Relaxed structures: amorphous Si55Ta45 oxynitride with 39% N

A learned potential made each cell by melting and quenching, and set its density. DFT then relaxed only the atoms.

A cell of the glass (N21O33Si16Ta13), relaxed in r2SCAN:
83
Lattice="10.5409 0 0 0 10.5409 0 0 0 10.5409" pbc="T T T"
O 8.32 0.972 0.018
Ta 7.465 5.178 0.023
O 5.449 1.576 0.532
Ta 9.428 7.779 0.569
O 3.437 3.411 0.708
Ta 1.398 10.163 0.708
O 9.396 5.752 0.842
Ta 2.567 7.311 0.844
N 5.872 4.343 0.89
N 0.636 8.384 0.957
Si 4.927 2.962 1.222
O 4.322 6.676 1.289
O 1.56 5.741 1.364
O 8.37 9.123 1.434
Ta 0.147 4.362 1.495
O 7.027 6.482 1.536
N 9.605 2.729 1.692
Si 5.575 5.803 1.809
N 1.195 0.672 2.367
O 2.574 8.201 2.675
Si 8.01 9.656 2.92
O 6.557 10.422 2.854
N 4.837 2.688 2.959
Ta 10.369 1.635 3.18
O 9.055 0.256 3.385
O 0.7 3.737 3.369
O 5.334 5.373 3.351
Ta 5.303 0.925 3.871
Si 4.501 4.105 3.935
O 8.014 8.334 3.886
O 2.967 4.641 4.024
N 3.738 10.515 3.978
Ta 2.729 8.997 4.316
Si 1.478 4.479 4.637
O 0.657 5.904 4.876
O 10.483 1.907 5.151
O 4.997 3.774 5.407
O 3.724 7.875 5.444
O 6.16 9.226 5.428
O 1.222 9.426 5.391
Ta 7.347 7.811 5.619
N 5.698 1.163 5.755
O 5.958 6.567 6.014
N 1.548 3.759 6.226
Si 10.294 6.139 6.263
O 9.222 4.912 6.354
N 9.262 7.485 6.4
Si 5.458 2.699 6.523
Si 0.604 2.294 6.595
Si 4.459 6.99 6.607
O 3.461 5.747 6.854
Si 1.064 9.939 6.956
N 1.681 1.013 7.06
N 6.869 3.246 7.201
Ta 5.728 10.189 7.168
O 4.127 2.457 7.441
Si 2.131 4.969 7.385
O 10.021 9.869 7.359
O 0.856 6.006 7.478
N 7.345 8.677 7.552
Ta 8.483 3.81 7.745
Si 9.116 8.56 7.749
N 9.969 2.467 7.918
O 1.882 8.899 7.895
Si 3.137 1.268 7.957
N 4.79 8 7.993
N 3.976 10.336 8.053
N 6.637 0.74 8.414
O 2.552 4.359 8.809
Si 6.364 7.828 8.798
Si 3.258 8.813 8.85
N 6.927 6.278 9.18
N 9.329 8.059 9.335
O 2.697 1.785 9.44
O 2.808 7.238 9.533
N 8.459 3.726 9.722
O 0.338 0.541 10.006
Ta 9.795 2.171 10.017
Si 2.43 3.275 9.995
O 6.313 8.948 10.018
Ta 6.627 0.328 10.187
N 0.822 3.397 10.524
N 3.014 9.424 10.536

A cell of the glass (N21O33Si16Ta13), relaxed in r2SCAN:
83
Lattice="10.5409 0 0 0 10.5409 0 0 0 10.5409" pbc="T T T"
O 10.14 2.914 0.05
O 1.921 4.21 0.114
N 3.557 8.932 0.132
N 6.769 9.036 0.146
O 4.249 2.887 0.664
O 1.436 7.395 0.654
N 9.932 5.38 0.854
Ta 6.507 5.701 0.924
Ta 5.861 2.296 1.329
Si 2.349 8.635 1.316
O 5.36 0.283 1.394
N 7.289 3.848 1.43
Ta 9.281 3.558 1.618
Ta 3.124 4.216 1.6
Si 0.578 6.365 1.599
O 4.696 5.292 1.656
O 1.223 9.835 1.65
Ta 9.938 10.402 1.733
O 9.432 1.601 2.149
N 7.296 7.005 2.119
Ta 6.572 9.317 2.148
N 1.763 5.542 2.538
N 8.651 9.235 2.519
O 10.254 7.212 2.662
O 2.9 8.07 2.713
Si 8.702 7.568 2.982
O 5.246 2.5 3.099
N 2.636 3.191 3.219
O 10.185 3.957 3.246
O 6.865 0.226 3.481
N 5.234 8.884 3.516
Ta 1.319 4.602 4.09
Si 3.843 7.982 4.071
O 4.48 6.465 4.306
Si 5.705 10.226 4.503
Ta 4.007 2.636 4.619
O 8.701 7.305 4.595
O 4.642 0.818 4.892
O 2.955 4.668 5.309
N 5.314 3.93 5.38
N 3.129 8.542 5.427
Si 4.414 5.415 5.538
O 7.8 2.614 5.644
N 0.459 5.701 5.56
Si 9.909 7.075 5.692
O 6.313 9.56 5.866
N 0.242 8.498 6.035
O 9.843 0.834 6.051
O 2.928 2.151 6.157
Si 6.534 3.346 6.39
O 10.069 3.47 6.519
Si 9.087 2.182 6.562
Si 1.976 8.618 6.569
Si 10.432 10.014 6.804
O 4.89 6.101 6.944
Si 10.235 5.018 7.023
O 9.141 6.277 6.963
O 7.043 4.555 7.331
N 1.535 10.222 7.268
O 5.974 2.214 7.435
Si 6.202 9.179 7.399
Ta 2.532 1.291 7.793
O 2.282 7.651 7.929
O 7.163 7.887 7.867
O 9.347 9.702 7.95
O 8.508 1.987 8.083
Ta 6.417 6.097 8.288
N 4.794 8.897 8.282
N 6.838 10.361 8.416
Si 7.003 1.523 8.51
N 1.407 2.452 8.624
N 10.466 4.945 8.757
O 3.93 0.83 9.011
Ta 3.729 7.697 9.189
Ta 8.347 9.083 9.443
Si 0.742 3.614 9.61
N 5.128 6.283 9.728
O 9.399 7.519 9.718
N 7.666 5.648 9.779
Si 9.386 5.863 9.814
Ta 5.28 10.332 9.952
N 6.46 1.59 10.102
O 9.367 10.299 10.527

A cell of the glass (N21O33Si16Ta13), relaxed in r2SCAN:
83
Lattice="10.5409 0 0 0 10.5409 0 0 0 10.5409" pbc="T T T"
Ta 4.603 5.555 0.267
N 6.132 6.781 0.407
O 1.963 9.143 0.5
Si 5.794 9.926 0.574
Ta 1.208 7.384 0.799
N 6.329 0.971 0.897
Ta 8.228 1.255 1.415
Ta 5.531 2.781 1.527
N 7.597 3.152 1.736
N 4.091 4.462 1.79
O 10.388 8.138 1.777
O 3.838 1.691 1.875
O 1.717 5.875 1.868
O 5.61 8.956 1.864
Si 6.42 7.501 1.973
O 8.729 10.131 2.261
N 7.913 7.482 2.539
Si 2.746 4.896 2.675
Si 9.081 8.574 2.658
O 9.888 4.39 2.944
O 5.524 6.488 2.932
Si 8.499 3.553 3.105
O 9.109 1.953 3.246
O 1.82 3.643 3.194
Ta 2.919 1.122 3.404
O 5.806 2.649 3.413
O 0.989 0.88 3.534
O 3.333 9.785 3.517
Si 0.491 4.121 4.085
N 3.16 5.709 4.132
O 9.696 8.49 4.224
Si 10.256 1.437 4.35
O 7.917 4.063 4.516
Ta 4.972 6.112 4.636
O 1.836 7.854 4.729
Si 3.126 8.869 4.831
N 3.725 1.884 4.865
Si 5.239 2.613 4.917
N 0.122 2.844 5.151
Si 1.984 6.296 5.233
O 9.5 0.415 5.303
N 0.683 5.27 5.311
N 4.547 8.013 5.314
N 5.386 4.276 5.4
O 6.417 1.743 5.771
N 6.734 6.572 5.861
Ta 9.461 9.138 5.904
O 2.679 9.898 5.981
N 7.519 9.48 6.098
Ta 7.167 4.74 6.169
Ta 6.02 8.247 6.579
Si 6.826 0.452 6.67
O 2.76 6.396 6.665
Ta 0.096 3.833 6.908
O 8.938 4.471 7.05
O 0.367 9.993 7.106
O 9.729 7.698 7.189
N 5.397 10.246 7.271
Si 1.945 9.76 7.406
O 7.887 0.931 7.833
O 10.521 2.193 7.904
O 6.454 4.303 7.885
O 1.222 4.824 8.074
O 2.455 0.588 8.189
O 4.726 2.367 8.371
O 5.942 7.615 8.365
N 2.594 8.51 8.355
Ta 4.29 0.576 8.52
Ta 2.401 6.294 8.52
Ta 9.554 0.73 8.716
Si 5.183 3.892 8.776
Si 9.768 7.785 8.845
N 3.945 5.084 8.899
O 9.699 9.387 9.211
O 8.363 7.134 9.336
N 0.549 6.964 9.586
Si 6.889 7.656 9.705
Si 3.139 8.74 9.976
N 4.385 9.941 10.109
O 6.967 9.216 10.192
N 9.268 1.389 10.394
N 5.611 3.848 10.394
N 3.211 7.053 10.412

A cell of the glass (N21O33Si16Ta13), relaxed in r2SCAN:
83
Lattice="10.5409 0 0 0 10.5409 0 0 0 10.5409" pbc="T T T"
N 6.339 10.344 0.283
O 9.738 5.176 0.455
O 6.321 7.415 0.533
N 2.693 4.066 0.586
Si 2.379 7.899 0.611
O 0.249 2.966 0.764
O 3.168 9.317 0.972
N 0.091 10.354 1.032
Ta 7.341 1.381 1.065
Ta 1.155 5.043 1.075
O 8.086 3.418 1.425
N 2.163 6.794 1.876
Si 6.295 7.092 2.175
O 8.397 0.535 2.311
O 6.036 1.952 2.32
O 4.852 6.444 2.569
Si 9.926 10.432 2.587
Ta 8.789 4.706 2.696
N 7.761 6.372 2.724
N 0.282 4.799 2.943
O 6.492 8.495 3.013
O 9.547 8.905 3.121
Si 3.33 6.762 3.168
O 4.538 0.257 3.646
N 0.287 0.797 3.664
Si 5.38 1.651 3.736
Ta 8.098 8.133 4.043
O 3.559 8.213 4.013
O 4.579 2.996 4.108
N 2.762 5.411 4.099
Si 1.174 4.64 4.428
N 8.485 4.216 4.491
Si 4.024 9.631 4.713
N 2.044 3.133 4.842
Si 3.544 4.032 4.787
O 6.519 1.416 4.882
Ta 1.415 1.241 5.016
O 7.725 9.579 5.133
O 2.687 10.409 5.278
O 6.045 6.918 5.584
N 8.717 7.016 5.716
N 0.33 4.872 5.965
N 5.197 9.557 6.03
O 4.321 4.683 6.063
Ta 8.759 5.083 6.137
Ta 6.766 0.397 6.406
O 0.428 1.221 6.624
Si 5.475 5.683 6.605
O 9.907 9.334 6.619
Si 5.847 8.129 6.735
N 6.825 4.707 7.018
Si 8.935 8.1 7.051
O 8.457 0.786 7.202
Si 9.972 0.204 7.423
O 6.132 1.914 7.487
N 4.9 6.981 7.669
N 7.288 8.622 7.673
Ta 0.811 4.177 7.804
O 2.221 7.819 7.944
O 2.414 3.177 8.119
Si 6.308 3.46 8.113
O 9.319 4.454 8.056
O 9.933 7.368 8.141
Si 3.736 7.758 8.635
O 4.888 3.947 8.751
Si 0.91 7.179 8.768
O 0 2.654 8.91
N 10.498 10.474 9.007
N 1.17 5.523 9.054
N 4.645 9.23 9.084
O 7.315 3.475 9.403
Ta 3.495 3.032 9.741
Ta 6.764 8.773 9.845
Ta 9.125 3.598 9.988
N 2.556 1.156 10.076
O 3.387 7.133 10.095
O 8.643 8.828 10.204
N 0.862 8.045 10.273
Si 10.228 9.31 10.254
Ta 0.646 1.323 10.366
O 8.77 1.636 10.371
O 4.939 1.857 10.376
Ta 4.201 10.535 10.425

A cell of the glass (N21O33Si16Ta13), relaxed in r2SCAN:
83
Lattice="10.5409 0 0 0 10.5409 0 0 0 10.5409" pbc="T T T"
N 7.948 6.3 0.043
Ta 7.046 4.763 0.106
O 2.289 3.983 0.543
N 2.835 6.851 0.484
N 7.493 0.693 0.71
O 1.945 1.026 0.691
Ta 5.489 1.007 0.677
N 10.371 7.49 0.779
Si 2.62 10.083 0.815
Ta 1.112 6.003 0.939
N 5.125 5.038 1.052
Si 0.499 1.545 1.198
Ta 4.001 3.534 1.316
O 4.113 10.465 1.356
O 10.076 0.245 1.475
N 5.706 8.118 1.565
Ta 4.481 6.779 1.735
O 7.609 4.063 1.834
O 1.76 9.27 1.923
Si 8.483 0.342 2.043
N 5.58 2.309 2.136
Ta 10.446 8.801 2.403
N 8.448 9.227 2.439
N 0.646 2.376 2.646
O 0.85 5.18 2.611
Si 7.068 2.866 2.772
N 8.328 1.675 3.094
O 3.298 3.389 3.215
O 3.283 6.2 3.242
Ta 6.792 8.387 3.261
O 5.612 6.754 3.714
O 10.507 7.497 3.666
Ta 1.067 3.667 3.784
N 6.036 9.788 4.129
O 10.347 9.933 4.193
O 7.164 3.294 4.391
Si 4.312 6.179 4.49
Si 8.642 2.488 4.604
O 8.048 7.663 4.665
N 9.928 3.626 4.969
O 4.39 1.138 5.14
O 4.828 4.723 5.065
Ta 3.953 2.951 5.192
Ta 9.608 8.575 5.214
O 2.169 3.16 5.477
Si 5.436 10.435 5.543
O 3.628 6.968 5.721
O 8.756 1.609 5.946
O 6.498 0.646 6.547
O 0.338 7.935 6.472
O 8.649 9.613 6.526
Si 9.68 4.149 6.638
N 4.764 9.279 6.619
O 5.911 6.595 6.704
O 8.045 4.444 6.791
Si 8.067 0.514 6.909
Si 4.611 7.606 6.869
O 0.106 5.433 6.963
N 4.824 3.237 7.09
Ta 6.181 4.754 7.058
Si 0.276 6.89 7.693
O 3.663 0.985 8.043
N 10.084 3.141 7.994
Si 4.034 2.515 8.467
O 2.6 3.309 8.506
N 4.16 7.692 8.477
Ta 4.345 9.812 8.529
N 8.375 0.849 8.584
O 1.611 6.998 8.597
O 9.558 7.191 8.631
O 6.062 4.923 8.844
Si 9.071 2.319 9.156
Ta 0.946 3.535 9.344
Si 2.815 7.668 9.483
N 5.902 10.291 9.496
O 7.94 3.318 9.719
N 2.79 9.352 9.826
Si 7.599 10.359 9.775
O 0.288 5.169 10.001
O 8.382 8.974 9.97
Si 9.045 7.495 10.149
N 4.585 2.432 10.157
N 10.389 2.266 10.336

A cell of the glass (N21O33Si16Ta13), relaxed in r2SCAN:
83
Lattice="10.5409 0 0 0 10.5409 0 0 0 10.5409" pbc="T T T"
Si 5.552 2.449 0.201
N 5.052 5.816 0.575
N 4.086 3.238 0.682
Ta 3.21 5.016 0.923
Ta 2.285 8.799 0.885
O 0.067 3.17 0.959
Ta 4.928 7.731 0.967
O 7.558 5.344 1.139
O 9.356 7.874 1.06
N 2.883 7.068 1.224
O 6.34 1.686 1.396
O 8.128 9.964 2.223
Si 0.46 3.502 2.491
Si 8.966 8.552 2.467
N 2.03 4.36 2.58
O 5.367 8.081 2.748
O 2.219 9.417 2.7
Ta 7.039 0.821 2.984
Ta 7.933 5.594 2.972
N 9.6 4.321 3.171
O 0.569 2.091 3.318
N 8.01 7.432 3.306
O 10.342 8.748 3.301
O 7.717 2.383 3.787
O 6.2 5.43 3.837
N 5.548 0.12 3.876
Si 2.536 4.515 4.225
Ta 6.231 8.693 4.339
Si 8.861 3.4 4.429
Ta 1.29 9.307 4.389
O 4.044 4.187 4.774
O 2.174 6.005 4.757
O 7.767 10.08 4.773
N 2.42 0.27 5.049
O 8.088 4.736 5.047
O 1.768 3.464 5.195
O 10.393 10.424 5.197
Ta 0.963 1.788 5.292
N 4.785 8.75 5.447
Si 6.594 5.378 5.453
Ta 4.278 0.086 5.622
N 9.662 2.556 5.593
O 1.574 8.122 5.84
O 4.808 1.944 5.898
O 6.835 6.91 5.937
Si 8.931 9.982 5.923
Si 4.497 3.494 6.211
Si 2.028 6.611 6.261
O 8.895 8.431 6.328
N 5.857 4.434 6.66
O 0.875 1.695 7.157
O 3.424 6.36 7.16
N 8.716 0.397 7.283
N 1.177 5.623 7.392
Ta 9.503 2.264 7.543
O 9.137 6.011 7.477
O 7.902 3.275 7.632
N 3.447 3.6 7.603
O 4.421 10.403 7.574
Ta 7.867 7.462 7.703
Si 2.704 5.108 8.014
O 6.298 8.601 7.967
Si 6.773 4.273 8.178
Si 10.334 5.38 8.386
N 10.28 3.725 8.838
N 6.996 5.866 8.864
Si 8.626 10.489 8.939
N 8.874 8.725 9.04
Ta 5.426 9.816 9.123
O 7.042 0.22 9.415
Ta 3.234 2.735 9.43
N 9.569 1.267 9.517
O 4.748 1.426 9.676
N 2.561 4.745 9.7
O 10.35 6.412 9.686
N 6.31 3.643 9.772
O 1.635 1.962 9.883
Si 0.035 2.527 10.025
Si 9.955 7.936 10.094
O 0.803 8.801 10.259
Si 6.513 5.265 10.397
O 6.266 8.446 10.483
N 3.904 9.32 10.539
